Relaxed surfaces of Ti2N (I41/amd)

Miller indices refer to the conventional cell with roughly a = 4.1 Å, c = 8.8 Å. A slab's termination, or an adsorbate's site, needn't be the most stable one. Unless it was free, the lattice is the bulk crystal's, which may come from another functional.

A (111) slab (32 N and 64 Ti atoms), relaxed in r2SCAN:
96
Lattice="5.8373 0 0 0 18.6499 0 0 0 25.7881" pbc="T T F"
N 3.64 1.91 7.594
Ti 2.52 6.548 7.81
Ti 5.456 15.75 7.789
Ti 0.864 4.182 8.061
Ti 3.805 13.396 8.054
N 5.129 17.654 8.106
Ti 3.685 3.681 8.18
N 2.171 8.444 8.165
Ti 0.751 12.964 8.186
Ti 5.035 0.945 8.462
N 0.796 6.02 8.673
Ti 2.081 10.333 8.676
N 3.731 15.269 8.664
Ti 2.153 1.431 8.752
Ti 5.053 10.749 8.835
Ti 0.6 7.912 9.311
Ti 3.548 17.176 9.279
N 2.146 3.374 9.447
N 5.066 12.675 9.472
Ti 0.615 17.496 9.626
Ti 3.487 8.174 9.72
Ti 2.071 14.944 9.942
N 0.646 0.823 10.045
Ti 5.005 5.664 9.976
N 3.568 10.166 10.122
Ti 2.126 5.346 10.227
Ti 5.049 14.617 10.216
Ti 0.572 2.776 10.592
Ti 3.557 12.105 10.707
N 5.104 7.581 10.842
N 2.189 16.885 10.787
Ti 0.652 12.362 10.945
Ti 3.51 3.063 10.989
Ti 2.173 0.207 11.44
Ti 5.072 0.538 11.519
N 3.673 5.033 11.535
Ti 5.107 9.556 11.469
N 0.765 14.336 11.519
Ti 2.189 9.863 11.62
N 5.11 2.467 12.16
Ti 0.829 7.305 12.182
N 2.196 11.802 12.221
Ti 0.838 16.251 12.212
Ti 3.726 16.606 12.154
Ti 3.774 6.935 12.29
Ti 5.226 4.426 12.705
Ti 2.308 13.766 12.728
N 0.729 9.242 12.92
N 3.648 18.552 12.868
Ti 2.308 4.718 13.083
Ti 5.227 14.028 13.061
Ti 0.855 2.209 13.498
Ti 3.747 1.839 13.606
N 2.191 6.677 13.628
Ti 0.807 11.188 13.634
Ti 3.757 11.543 13.576
N 5.114 15.992 13.567
Ti 5.108 17.931 14.168
N 0.754 4.111 14.253
Ti 2.153 8.606 14.269
Ti 5.092 8.937 14.348
N 3.684 13.458 14.269
Ti 2.188 18.238 14.319
Ti 0.591 6.081 14.8
Ti 3.57 15.432 14.843
N 2.185 1.563 14.947
N 5.108 10.908 15.001
Ti 0.639 15.689 15.081
Ti 3.49 6.368 15.196
Ti 5.045 3.798 15.561
Ti 2.13 13.177 15.572
N 3.565 8.321 15.743
N 0.65 17.628 15.666
Ti 2.086 3.48 15.812
Ti 4.99 12.85 15.846
Ti 0.568 0.97 16.069
Ti 3.533 10.298 16.162
N 5.065 5.77 16.341
N 2.148 15.119 16.316
Ti 3.519 1.232 16.477
Ti 0.629 10.618 16.509
Ti 5.072 7.713 17.036
Ti 2.134 17.044 16.953
N 3.715 3.124 17.115
N 0.813 12.525 17.124
Ti 4.999 17.461 17.112
Ti 2.116 8.199 17.327
N 5.09 0.7 17.623
Ti 0.766 5.463 17.608
Ti 3.669 14.83 17.602
Ti 3.783 4.962 17.727
N 2.21 10.14 17.682
Ti 0.887 14.398 17.734
Ti 5.439 2.596 17.978
Ti 2.537 12.044 17.999
N 0.721 7.234 18.194
